Relaxed structures: amorphous Hf27Ta27Zr24Si22 oxide

A learned potential made each cell by melting and quenching, and DFT then relaxed it at 0 K.

A cell of the glass, with its volume free (Hf9O68Si7Ta8Zr8), relaxed in r2SCAN+rVV10:
100
Lattice="10.9208 0 0 0 10.9208 0 0 0 10.9208" pbc="T T T"
Si 4.458 4.684 0.033
O 0.511 1.04 0.19
O 7.528 2.263 0.307
O 4.961 3.134 0.359
O 0.586 4.665 0.402
O 0.44 8.971 0.385
Si 10.208 5.643 0.676
Si 2.049 8.682 0.655
O 8.702 5.004 0.889
O 9.364 10.442 0.852
O 2.284 7.191 1.146
O 5.33 0.308 1.209
Hf 6.957 6.612 1.364
Ta 0.201 10.726 1.472
O 9.653 2.408 1.585
O 3.714 4.839 1.562
O 8.684 7.899 1.657
O 2.141 9.983 1.768
Ta 8.044 3.395 1.935
O 6.391 4.665 2.008
O 10.767 6.248 2.101
O 5.435 7.459 2.198
Hf 1.799 5.476 2.336
Zr 3.953 10.917 2.528
O 3.632 2.038 2.621
Ta 4.906 3.49 2.624
O 0.281 0.786 3.1
O 6.529 2.461 3.097
O 7.859 6.322 3.27
Hf 9.666 7.432 3.426
O 1.214 3.629 3.463
O 8.885 3.854 3.504
O 10.687 9.163 3.539
O 2.614 6.429 3.738
O 3.9 9.326 3.689
Zr 4.347 7.4 3.872
Hf 10.335 2.529 3.95
O 8.675 1.233 4.189
O 4.102 3.969 4.191
O 5.484 0.278 4.293
O 2.594 0.45 4.284
Hf 2.618 2.519 4.601
O 10.501 6.077 4.598
O 5.742 6.319 4.818
Si 7.331 6.325 4.809
Zr 0.728 10.422 4.821
Ta 6.988 1.325 4.913
O 8.265 7.751 5.183
O 0.52 1.457 5.492
Hf 3.936 10.422 5.62
O 4.921 8.517 5.746
O 7.912 5.212 5.768
O 2.127 9.271 5.809
O 4.044 1.727 5.923
O 9.996 3.381 5.876
O 6.75 2.769 6.112
Zr 9.857 5.382 6.299
O 7.485 0.177 6.385
O 2.069 3.175 6.45
O 3.145 6.74 6.455
O 10.4 9.973 6.501
O 0.008 7.41 6.737
Si 4.502 7.522 6.954
Hf 9.009 8.376 6.984
Ta 1.744 7.783 7.334
Hf 0.154 2.627 7.447
O 5.042 10.598 7.351
O 2.708 0.388 7.504
Ta 3.322 2.285 7.704
Si 6.357 3.153 7.657
O 0.25 4.712 7.746
O 5.574 6.612 7.674
O 4.765 3.516 7.782
O 8.757 6.594 7.815
O 7.289 8.81 7.899
O 3.737 8.515 8.038
Si 10.901 10.186 8.08
Ta 6.857 10.628 8.161
O 7.2 4.279 8.42
O 1.391 9.447 8.392
O 10.733 0.792 8.453
O 6.46 1.758 8.513
O 1.785 2.875 8.807
O 9.807 9.201 8.795
Zr 7.033 6.213 8.87
O 1.692 6.755 8.87
Ta 3.683 10.307 8.923
O 9.862 2.976 9.164
Zr 1.372 4.847 9.426
O 3.921 1.31 9.456
O 8.077 0.17 9.56
O 5.531 10.336 9.663
O 3.319 4.807 9.868
Zr 9.451 1.578 10.417
O 10.125 6.715 10.42
O 7.483 7.516 10.418
O 3.045 9.356 10.474
Hf 5.802 1.391 10.568
O 5.728 5.674 10.656
Zr 9.243 8.561 10.748

A cell of the glass, with its volume free (Hf8O69Si7Ta10Zr7), relaxed in r2SCAN+rVV10:
101
Lattice="10.9684 0 0 0 10.9684 0 0 0 10.9684" pbc="T T T"
O 5.14 0.932 0.074
O 2.593 3.122 0.221
Hf 9.135 3.057 0.413
O 9.619 1.001 0.598
Zr 5.163 9.824 0.566
O 7.285 2.021 0.672
O 1.016 7.957 0.747
O 4.611 6.128 0.812
Si 10.378 7.683 0.85
O 1.055 10.611 0.84
O 7.976 4.604 1.033
O 5.364 3.733 1.224
O 3.398 8.8 1.356
O 10.43 6.206 1.482
Ta 5.577 1.893 1.696
O 9.781 8.961 1.733
O 6.657 9.429 1.719
Zr 3.225 4.211 1.785
O 7.88 6.825 1.761
Ta 10.388 10.952 1.848
Hf 6.192 5.564 2.088
O 2.273 6.033 2.105
O 9.929 3.599 2.212
O 4.681 0.097 2.431
Ta 9.087 5.357 2.549
Ta 2.464 7.744 2.685
O 3.996 2.487 2.796
Zr 7.906 8.55 2.936
O 0.217 1.248 2.96
O 8.724 10.904 3.027
O 1.646 3.71 3.086
O 6.739 1.715 3.228
O 4.615 4.938 3.396
O 6.205 7.279 3.378
O 7.452 4.712 3.543
O 1.01 8.692 3.541
Ta 0.11 3.004 3.801
O 9.321 7.047 3.752
Si 8.098 1.142 3.96
Si 4.253 10.862 4.014
O 3.566 7.477 4.154
O 2.654 10.589 4.156
O 9.046 2.388 4.343
O 9.978 4.759 4.425
Hf 4.719 3.243 4.562
O 5.17 9.724 4.714
O 1.177 6.286 4.796
O 4.614 1.186 4.978
O 7.808 8.828 5.067
O 10.434 10.717 5.128
Zr 5.801 7.858 5.206
Ta 1.187 9.83 5.172
Ta 10.433 6.722 5.253
O 7.74 0.453 5.394
O 0.687 2.582 5.509
Zr 8.075 4.171 5.519
Hf 3.02 5.821 5.537
O 6.408 2.988 5.637
O 3.283 3.889 5.657
O 7.365 6.018 5.836
O 10.585 8.509 5.922
O 4.904 6.145 6.013
O 2.279 8.818 6.375
Ta 9 9.961 6.375
Hf 5.978 0.784 6.563
O 1.581 0.244 6.705
O 9.836 6.037 6.893
O 9.638 3.184 7.116
Hf 0.205 1.711 7.226
O 5.869 7.986 7.348
O 4.522 10.674 7.336
O 2.5 6.198 7.367
O 9.793 0.281 7.535
O 7.276 10.372 7.487
Zr 6.191 5.859 7.612
O 7.442 4.228 7.682
Hf 2.771 10.074 7.842
O 8.95 8.564 7.868
O 6.005 1.854 8.206
Si 8.8 3.723 8.389
Ta 9.586 6.815 8.716
Hf 7.005 8.738 8.748
O 1.305 2.274 8.776
Si 1.962 6.241 8.862
O 7.576 6.748 8.882
O 0.51 6.942 8.873
O 1.149 9.583 9.114
O 4.907 5.668 9.151
O 9.442 4.936 9.258
O 8.512 2.508 9.425
O 1.831 4.783 9.467
Zr 6.864 1.184 9.794
O 2.935 7.215 9.849
O 3.548 10.025 9.932
Si 1.443 3.314 10.049
O 6.827 10.2 10.139
O 5.448 8.082 10.233
Si 4.51 6.739 10.277
O 9.561 7.725 10.435
O 10.966 3.325 10.732
Ta 1.948 9.358 10.738

A cell of the glass, with its volume free (Hf9O68Si7Ta8Zr8), relaxed in r2SCAN+rVV10:
100
Lattice="10.9651 0 0 0 10.9651 0 0 0 10.9651" pbc="T T T"
Si 1.016 8.257 0.127
O 8.213 7.95 0.213
Zr 7.815 9.872 0.202
O 2.287 7.185 0.309
O 3.82 9.796 0.449
O 2.743 1.473 0.496
Si 6.455 1.512 0.629
Hf 5.456 4.155 0.595
O 9.533 4.368 0.964
O 10.405 1.76 1.166
O 5.127 2.267 1.217
Zr 6.776 7.056 1.2
O 3.574 4.485 1.376
O 6.297 9.056 1.43
O 4.553 7.183 1.603
O 0.537 8.796 1.581
O 7.399 0.719 1.654
O 6.343 5.072 2.142
Hf 3.011 2.381 2.178
O 1.261 3.484 2.178
Ta 3.039 6.139 2.238
Ta 10.389 3.296 2.309
Zr 4.435 9.373 2.358
O 1.175 6.423 2.593
O 4.233 0.308 2.812
O 8.258 3.005 2.898
O 8.066 6.885 2.897
Si 1.069 8.034 2.931
O 2.68 8.335 3.056
O 8.732 10.16 3.225
Hf 8.183 1.098 3.608
O 2.119 1.285 3.677
O 10.395 1.735 3.686
O 9.928 4.697 3.689
Zr 7.725 4.834 3.723
O 4.209 2.977 3.761
O 3.492 5.622 3.933
Zr 8.974 8.398 3.911
O 5.573 8.786 4.018
O 10.939 8.297 4.065
O 6.456 0.811 4.511
Si 0.842 1.737 4.542
Zr 4.53 1.073 4.666
O 1.023 3.348 4.866
O 6.518 3.578 4.874
O 5.977 6.045 4.91
Hf 4.601 4.408 5.18
O 7.902 7.939 5.538
Ta 10.628 4.472 5.589
Ta 5.746 7.83 5.569
O 8.683 1.788 5.659
O 8.63 4.736 5.788
O 0.593 6.02 5.756
O 0.743 0.958 5.926
O 3.9 10.567 5.952
O 3.983 7.683 6.124
O 4.213 2.485 6.256
O 8.671 10.127 6.431
O 1.569 8.598 6.453
Hf 7.463 3.333 6.634
O 3.3 4.921 6.792
Si 8.666 0.708 6.893
Hf 2.168 6.625 6.902
O 6.139 9.422 6.904
O 10.624 3.415 7.149
O 5.666 4.292 7.172
Ta 2.953 9.522 7.198
O 7.217 1.29 7.541
O 6.732 7.068 7.526
Ta 7.995 8.596 7.452
Hf 0.621 1.681 7.775
O 2.096 0.064 7.993
O 9.807 0.824 7.978
Ta 3.931 3.218 8.028
O 9.507 7.661 8.082
O 2.167 2.941 8.374
O 0.901 6.295 8.37
O 3.097 7.758 8.396
Zr 5.868 10.907 8.41
O 7.692 4.145 8.498
O 4.495 1.533 8.796
Zr 6.189 5.613 8.775
O 4.181 9.867 8.927
Si 10.499 6.746 9.033
O 7.473 9.614 9.037
O 9.689 5.424 9.448
O 4.697 4.32 9.583
O 0.746 1.051 9.836
O 9.561 2.466 9.88
Hf 2.71 0.18 10.045
O 5.474 7.097 10.094
Ta 8.683 4.074 10.245
Hf 3.8 8.132 10.229
O 1.68 9.396 10.169
O 6.288 0.362 10.442
O 10.734 7.589 10.377
Si 10.308 1.193 10.631
O 7.074 5.334 10.682
O 9.5 10.779 10.718
O 7.101 2.878 10.96

A cell of the glass, with its volume free (Hf9O68Si7Ta8Zr8), relaxed in r2SCAN+rVV10:
100
Lattice="10.7596 0 0 0 10.7596 0 0 0 10.7596" pbc="T T T"
O 10.734 1.365 0.216
O 8.078 7.724 0.158
Hf 3.939 9.586 0.369
Ta 0.493 10.286 0.424
O 3.044 4.462 0.836
O 6.314 5.874 0.754
Si 1.343 7.472 0.89
O 10.61 8.1 1.054
O 5.221 8.243 1.121
O 2.176 8.877 1.055
Si 7.323 1.916 1.368
O 6.541 0.544 1.552
O 6.442 3.321 1.629
O 0.21 3.971 1.725
O 1.619 6.378 2.022
O 4.132 10.706 2.019
O 8.674 1.823 2.185
Ta 1.853 4.466 2.307
Zr 9.03 7.492 2.356
O 0.422 10.592 2.352
Hf 5.941 6.826 2.54
O 7.343 8.451 2.521
Zr 10.538 2.082 2.671
O 1.987 2.386 2.689
O 4.574 2.582 3.141
Si 5.706 3.712 3.092
O 5.005 5.154 3.103
O 7.71 5.936 3.074
Hf 6.029 10.006 3.063
Ta 3.385 1.128 3.351
O 9.763 8.827 3.603
O 10.049 6.131 3.841
O 5.288 8.239 3.981
O 2.366 10.354 4.049
O 9.854 3.328 4.093
O 6.875 3.438 4.195
O 1.919 4.822 4.245
Ta 0.481 9.824 4.291
O 7.489 10.325 4.335
O 10.734 0.978 4.446
O 4.784 0.229 4.483
Hf 8.54 4.695 4.542
O 1.318 7.985 4.623
O 2.894 1.849 5.214
Ta 0.535 6.424 5.263
Si 8.113 9.434 5.514
O 7.763 7.803 5.591
O 4.747 3.868 5.772
Hf 2.662 3.728 5.898
O 9.605 9.961 5.89
O 4.411 6.522 5.981
Hf 5.579 8.046 6.006
O 8.311 2.149 6.107
Zr 3.219 0.048 6.185
O 9.705 5.133 6.201
O 1.198 10.248 6.198
Hf 10.144 1.53 6.284
O 7.203 5.072 6.304
Zr 6.453 2.798 6.352
O 10.324 7.503 6.517
O 0.805 2.926 6.599
O 1.442 5.371 6.666
O 7.032 9.745 6.742
O 5.259 1.21 7.013
O 4.525 9.444 7.004
Zr 5.048 5.262 7.367
Zr 8.424 6.516 7.405
Hf 0.117 9.184 7.65
O 3.416 3.773 7.78
O 6.197 7.113 7.83
O 1.947 8.273 7.795
Ta 0.078 4.441 7.876
O 10.222 0.456 8.02
O 2.65 0.855 7.969
Ta 6.031 10.626 8.113
O 6.283 3.551 8.228
O 9.594 3.059 8.365
O 3.203 6.028 8.377
O 8.971 8.499 8.469
O 7.47 0.85 8.615
O 9.985 5.901 8.597
Si 2.688 7.441 8.922
O 7.581 5.734 9.263
Si 3.219 1.07 9.437
O 1.239 4.181 9.368
Zr 9.268 1.442 9.504
O 6.712 9.231 9.548
O 4.615 0.145 9.604
Ta 3.091 4.376 9.644
O 4.966 5.204 9.634
O 4.031 8.132 9.609
O 0.578 9.347 9.598
Si 8.343 8.958 9.912
O 3.603 2.537 9.962
Hf 6.084 7.219 10.028
Zr 6.727 4.239 10.147
O 1.781 6.88 10.202
O 2.355 0.282 10.606
O 7.749 2.419 10.608
O 9.129 10.231 10.583

A cell of the glass, with its volume free (Hf8O69Si7Ta10Zr7), relaxed in r2SCAN+rVV10:
101
Lattice="10.8842 0 0 0 10.8842 0 0 0 10.8842" pbc="T T T"
Zr 9.437 10.25 0.239
O 5.559 3.768 0.322
O 9.447 8.201 0.323
Hf 5.72 10.523 0.265
O 7.734 0.516 0.424
O 3.215 4.567 0.362
Ta 1.26 1.353 0.684
O 9.479 5.466 0.781
O 5.228 6.426 0.816
Zr 7.085 2.441 0.917
O 2.179 6.841 1.237
Ta 10.398 3.886 1.318
Ta 2.572 8.986 1.261
O 6.537 9.043 1.288
O 10.319 0.794 1.373
Si 9.261 6.988 1.377
O 5.383 1.168 1.591
O 2.256 10.817 1.571
O 8.939 2.838 1.984
Ta 4.678 4.563 1.977
O 7.762 6.931 2.032
O 0.979 2.441 2.316
Ta 6 7.595 2.313
O 0.686 4.843 2.43
O 9.12 9.896 2.43
O 4.161 8.542 2.503
O 6.332 3.545 2.66
O 10.289 7.16 2.661
O 3.914 2.915 2.841
O 1.404 8.661 2.785
O 3.137 5.225 2.944
Hf 9.218 0.924 3.13
O 5.589 5.795 3.218
Hf 1.53 6.618 3.219
O 7.236 1.202 3.275
Ta 5.428 1.653 3.524
Zr 2.053 3.602 3.697
Hf 10.344 8.92 3.76
O 0.2 10.834 3.919
O 4.752 0.086 4.161
O 6.15 8.28 4.232
Zr 6.987 4.657 4.572
O 3.002 7.301 4.652
Hf 4.024 9.076 4.673
O 2.057 1.809 4.781
O 8.568 3.59 4.768
O 1.298 5.296 4.75
O 7.9 6.396 4.758
O 8.69 8.952 4.84
Si 1.357 0.353 4.984
O 2.384 10.028 5.039
O 9.287 1.182 5.089
O 5.523 2.946 5.119
Si 7.54 7.904 5.122
O 0.328 7.863 5.322
O 3.067 3.874 5.705
Si 9.3 2.589 5.843
O 10.783 3.216 5.985
Hf 2.613 5.946 6.147
O 4.546 5.676 6.434
O 0.794 0.684 6.474
O 6.795 4.656 6.62
O 7.211 8.025 6.725
O 4.555 9.244 6.657
Hf 1.606 2.705 6.846
Ta 4.895 3.803 6.792
Si 0.447 7.967 6.941
O 6.78 0.094 7.043
O 8.541 2.437 7.297
O 2.066 7.676 7.33
O 10.763 9.331 7.541
O 1.496 4.775 7.624
Ta 6.182 9.304 7.593
O 3.561 2.631 7.794
O 10.648 6.753 7.772
O 6.084 2.822 8.098
Ta 0.365 0.16 8.379
Zr 7.874 4.214 8.394
O 0.779 1.996 8.512
Si 0.266 5.399 8.532
O 2.199 10.395 8.453
O 9.798 4.557 8.617
Hf 7.44 1.127 8.69
O 4.64 4.746 8.79
O 5.173 7.904 8.805
O 9.27 0.185 9.039
Zr 3.018 8.715 8.988
O 7.066 5.839 9.409
O 6.665 9.983 9.358
Zr 4.312 2.829 9.726
Ta 5.292 6.246 9.731
O 3.247 6.705 9.766
O 5.685 1.339 9.969
O 7.911 2.874 9.97
O 0.911 5.607 10.047
O 0.488 10.874 10.349
O 1.691 8.687 10.505
O 2.826 1.864 10.633
O 0.27 2.985 10.814
Si 2.32 5.871 10.81
O 4.055 9.458 10.774

A cell of the glass, with its volume free (Hf9O68Si7Ta8Zr8), relaxed in r2SCAN+rVV10:
100
Lattice="10.8858 0 0 0 10.8858 0 0 0 10.8858" pbc="T T T"
O 4.415 2.457 0.158
Zr 2.257 2.481 0.348
O 6.197 7.547 0.321
O 0.544 9.102 0.383
O 0.617 1.401 0.587
Si 1.559 5.131 0.832
O 1.094 6.619 0.837
Ta 2.424 9.675 0.859
O 9.235 0.218 1.036
Zr 6.837 5.537 1.044
O 3.199 0.518 1.118
O 3.657 8.384 1.124
O 3.153 4.985 1.171
O 9.28 7.368 1.239
O 5.668 10.309 1.422
Ta 5.113 1.149 1.678
O 0.84 4.012 1.818
O 7.09 1.714 1.91
Hf 0.093 7.881 2.038
O 5.873 3.809 2.228
Hf 5.393 8.332 2.226
Si 8.473 0.893 2.273
O 5.341 6.248 2.347
O 3.224 2.788 2.395
O 8.208 4.948 2.381
O 1.561 9.393 2.615
Ta 4.143 4.653 2.789
O 9.288 2.201 2.903
Hf 7.573 3.378 3.277
O 7.144 8.35 3.346
O 10.032 9.181 3.329
O 4.787 1.041 3.455
O 0.37 6.434 3.502
O 8.026 10.873 3.509
O 1.068 1.34 3.641
Zr 0.214 3.225 3.593
O 4.265 8.779 3.745
O 3.299 5.721 4.015
Hf 3.055 1.818 4.296
Hf 0.735 10.28 4.262
Ta 8.368 9.214 4.427
O 4.443 3.493 4.53
O 1.827 3.505 4.735
O 2.798 10.654 4.939
O 9.865 4.044 4.99
Si 4.056 9.544 5.136
O 7.233 3.339 5.216
O 9.303 7.623 5.218
Ta 0.333 6.979 5.269
O 1.097 8.628 5.339
O 9.914 10.549 5.398
O 5.407 10.384 5.487
Hf 3.075 4.716 5.84
O 1.765 6.158 6.205
O 3.642 2.014 6.319
O 7.577 9.043 6.258
Zr 5.581 2.979 6.372
O 3.884 8.475 6.368
O 0.961 1.406 6.635
O 5.03 4.991 6.553
Ta 9.048 4.166 6.764
O 7.815 5.69 6.859
O 10.292 6.154 6.864
O 9.214 2.088 7.093
Hf 8.731 7.555 7.236
Hf 10.311 0.194 7.273
O 6.348 1.372 7.304
Zr 6.16 10.298 7.31
O 2.253 4.153 7.593
Ta 2.537 0.935 7.657
O 10.074 8.99 7.65
O 1.411 10.183 7.713
O 4.048 10.631 7.818
O 7.382 3.606 7.894
O 10.2 4.176 8.209
O 8.162 10.866 8.193
Zr 0.987 5.392 8.306
Zr 6.017 5.482 8.263
Zr 3.593 8.426 8.343
O 4.885 3.394 8.437
O 7.026 7.345 8.468
Ta 7.959 1.812 8.608
O 1.801 7.366 8.56
O 4.554 6.729 8.736
Hf 0.561 8.88 9.202
O 5.655 9.317 9.17
O 2.388 1.717 9.335
O 10.221 7.123 9.446
O 10.566 10.826 9.473
Si 6.695 8.262 9.821
O 2.55 9.502 9.843
Si 5.409 3.053 9.911
O 6.569 1.929 9.965
O 9.251 2.029 10.022
O 8.252 8.636 10.142
O 1.475 4.367 10.265
O 5.935 4.551 10.338
O 8.129 5.877 10.391
Si 9.036 7.207 10.548
Si 10.166 0.878 10.724
